Relaxed structures: Fm-3m Cu(110) on I-42m Cu2CdGeTe4(110)

6 cells of Cu(110) on 1 of Cu2CdGeTe4(110), with [1-10] along [1-11]; the film is strained by −0.5% and −3.5% in the plane and +1.9% along its normal. The learned potential PET-MAD placed the film on the substrate, for up to three pairs of terminations. DFT then relaxed up to 6 Å on each side of the interface, with the rest of the substrate held and the rest of the film rigid, and the same atoms of each slab alone.

The interface (Cd6Cu72Ge6Te24), relaxed in r2SCAN+rVV10:
108
Lattice="7.3862 0 0 -2.2611 7.0316 0 0 0 51.2" pbc="T T F"
Te 6.554 1.074 6.643
Cu 4.335 0.611 7.445
Te 5.493 4.441 8.6
Ge 5.101 7.031 8.803
Te 2.536 0.737 9.067
Cd 3.1 3.441 9.481
Te 6.14 0.991 10.939
Cu 6.117 3.588 10.945
Te 1.21 4.488 11.229
Cu 1.556 7.014 11.159
Cd 0 0 13.26
Te 2.683 0.89 13.26
Ge 2.563 3.516 13.26
Te 5.099 4.205 13.26
Te 1.234 4.484 15.311
Cu 3.693 0 15.435
Cu -1.131 3.516 15.435
Te 6.058 0.968 15.559
Ge 0 0 17.61
Te 2.537 0.689 17.61
Cd 2.563 3.516 17.61
Te 5.245 4.406 17.61
Te 6.058 0.968 19.662
Cu 3.693 0 19.786
Cu -1.131 3.516 19.786
Te 1.234 4.484 19.91
Cd 0 0 21.961
Te 2.683 0.89 21.961
Ge 2.563 3.516 21.961
Te 5.099 4.205 21.961
Te 1.234 4.484 24.012
Cu 3.693 0 24.136
Cu -1.131 3.516 24.136
Te 6.058 0.968 24.261
Ge 0 0 26.312
Te 2.537 0.689 26.312
Cd 2.563 3.516 26.312
Te 5.245 4.406 26.312
Cu -0.871 3.521 28.335
Cu 3.712 0.044 28.433
Te 6.076 1.001 28.367
Te 1.437 4.531 28.649
Te 2.354 1.092 30.352
Te 5.381 4.331 30.519
Ge 2.814 3.622 30.857
Cd 6.939 0.136 31.001
Te 1.708 6.104 31.899
Cu -0.837 2.619 32.055
Cu 5.38 0.846 33.228
Cu 2.871 1.063 33.155
Cu 5.426 4.436 33.222
Cu 0.43 0.937 33.322
Cu 2.968 4.214 33.254
Cu 0.485 4.317 33.306
Cu -0.773 2.632 34.544
Cu 4.193 2.607 34.538
Cu 4.279 6.123 34.502
Cu -0.653 6.179 34.496
Cu 1.816 6.154 34.528
Cu 1.701 2.618 34.589
Cu 0.431 0.855 35.829
Cu 2.895 0.867 35.789
Cu 5.371 0.862 35.819
Cu 0.53 4.4 35.816
Cu 3.004 4.39 35.798
Cu 5.466 4.399 35.783
Cu -0.736 2.63 37.088
Cu 1.729 2.637 37.099
Cu 4.185 2.632 37.089
Cu -0.635 6.144 37.088
Cu 1.818 6.145 37.066
Cu 4.287 6.143 37.092
Cu 0.447 0.874 38.371
Cu 2.911 0.871 38.361
Cu 5.365 0.869 38.367
Cu 0.545 4.388 38.372
Cu 3.006 4.397 38.366
Cu 5.473 4.386 38.359
Cu -0.735 2.632 39.66
Cu 1.728 2.632 39.66
Cu 4.19 2.632 39.66
Cu -0.634 6.147 39.66
Cu 1.828 6.147 39.66
Cu 4.29 6.147 39.66
Cu 0.446 0.873 40.919
Cu 2.908 0.873 40.919
Cu 5.37 0.873 40.919
Cu 0.547 4.389 40.919
Cu 3.009 4.389 40.919
Cu 5.471 4.389 40.919
Cu -0.73 2.632 42.179
Cu 1.732 2.632 42.179
Cu 4.194 2.632 42.179
Cu -0.629 6.148 42.179
Cu 1.833 6.148 42.179
Cu 4.295 6.148 42.179
Cu 0.449 0.872 43.483
Cu 2.911 0.872 43.483
Cu 5.373 0.872 43.483
Cu 0.549 4.388 43.483
Cu 3.011 4.388 43.483
Cu 5.474 4.388 43.483
Cu -0.732 2.63 44.658
Cu 1.73 2.63 44.658
Cu 4.192 2.63 44.658
Cu -0.631 6.146 44.658
Cu 1.831 6.146 44.658
Cu 4.293 6.146 44.658

The strained slab of Fm-3m Cu(110) alone (Cu60), relaxed in r2SCAN+rVV10:
60
Lattice="7.3862 0 0 -2.2611 7.0316 0 0 0 25.6" pbc="T T F"
Cu 0.461 0.871 7.093
Cu 2.923 0.871 7.092
Cu 5.386 0.87 7.093
Cu 0.562 4.386 7.093
Cu 3.024 4.387 7.093
Cu 5.486 4.387 7.093
Cu -0.719 2.629 8.275
Cu 1.743 2.629 8.275
Cu 4.205 2.629 8.275
Cu -0.619 6.145 8.275
Cu 1.843 6.145 8.275
Cu 4.305 6.144 8.275
Cu 0.462 0.871 9.58
Cu 2.924 0.871 9.58
Cu 5.386 0.871 9.58
Cu 0.562 4.387 9.58
Cu 3.024 4.387 9.58
Cu 5.486 4.387 9.58
Cu -0.719 2.629 10.85
Cu 1.743 2.629 10.85
Cu 4.205 2.629 10.85
Cu -0.618 6.145 10.85
Cu 1.844 6.145 10.85
Cu 4.306 6.145 10.85
Cu 0.462 0.871 12.148
Cu 2.924 0.871 12.148
Cu 5.386 0.871 12.148
Cu 0.562 4.387 12.148
Cu 3.024 4.387 12.148
Cu 5.486 4.387 12.148
Cu -0.719 2.629 13.435
Cu 1.743 2.629 13.435
Cu 4.205 2.629 13.435
Cu -0.619 6.145 13.435
Cu 1.843 6.145 13.435
Cu 4.305 6.145 13.435
Cu 0.462 0.871 14.694
Cu 2.924 0.871 14.694
Cu 5.386 0.871 14.694
Cu 0.562 4.387 14.694
Cu 3.024 4.387 14.694
Cu 5.486 4.387 14.694
Cu -0.715 2.63 15.954
Cu 1.748 2.63 15.954
Cu 4.21 2.63 15.954
Cu -0.614 6.146 15.954
Cu 1.848 6.146 15.954
Cu 4.31 6.146 15.954
Cu 0.464 0.87 17.258
Cu 2.926 0.87 17.258
Cu 5.388 0.87 17.258
Cu 0.565 4.386 17.258
Cu 3.027 4.386 17.258
Cu 5.489 4.386 17.258
Cu -0.717 2.627 18.433
Cu 1.746 2.627 18.433
Cu 4.208 2.627 18.433
Cu -0.616 6.143 18.433
Cu 1.846 6.143 18.433
Cu 4.308 6.143 18.433
